Relaxed crystal structures

ThIrSi (I41md), relaxed in r2SCAN+rVV10:
{"group": "I4_1md", "cell": {"a": 4.175, "c": 14.32}, "sites": [["Th", "4a", 0, 0, 0], ["Ir", "4a", 0, 0, 0.5919], ["Si", "4a", 0, 0, 0.4232]]}

ThBN (Cmcm), relaxed in r2SCAN+rVV10:
{"group": "Cmcm", "cell": {"a": 3.794, "b": 12.263, "c": 3.449}, "sites": [["Th", "4c", 0, 0.1368, 0.25], ["B", "4c", 0, 0.4654, 0.25], ["N", "4c", 0, 0.3411, 0.25]]}

ThBC (C2/m), relaxed in r2SCAN+rVV10:
{"group": "C2/m", "cell": {"a": 12.706, "b": 3.79, "c": 3.774, "beta": 86.28}, "sites": [["Th", "4i", 0.1413, 0, 0.2807], ["B", "4i", 0.4536, 0, 0.1571], ["C", "4i", 0.3364, 0, 0.2339]]}

ThCN (C2/m), relaxed in r2SCAN+rVV10:
{"group": "C2/m", "cell": {"a": 6.917, "b": 3.992, "c": 7.313, "beta": 94.11}, "sites": [["Th", "4i", 0.6532, 0, 0.2994], ["N", "4i", 0.6766, 0, 0.623], ["C", "4i", 0.9629, 0, 0.0757]]}

ThCN (C2/m), relaxed in r2SCAN+rVV10:
{"group": "C2/m", "cell": {"a": 7.01, "b": 3.946, "c": 7.293, "beta": 95.32}, "sites": [["Th", "4i", 0.317, 0, 0.2985], ["N", "4i", 0.3476, 0, 0.6239], ["C", "4i", 0.9593, 0, 0.073]]}

ThHO (F-43m), relaxed in r2SCAN+rVV10:
{"group": "F-43m", "cell": {"a": 5.552}, "sites": [["Th", "4a", 0, 0, 0], ["O", "4c", 0.25, 0.25, 0.25], ["H", "4d", 0.75, 0.75, 0.75]]}

ThBeC (Cmcm), relaxed in r2SCAN+rVV10:
{"group": "Cmcm", "cell": {"a": 3.762, "b": 13.938, "c": 3.81}, "sites": [["Th", "4c", 0, 0.1538, 0.25], ["Be", "4c", 0, 0.4538, 0.25], ["C", "4c", 0, 0.3323, 0.25]]}

ThCH (P-3m1), relaxed in r2SCAN+rVV10:
{"group": "P-3m1", "cell": {"a": 3.918, "c": 6.782}, "sites": [["Th", "2d", "1/3", "2/3", 0.2615], ["H", "2d", "1/3", "2/3", 0.6026], ["C", "2c", 0, 0, 0.1002]]}
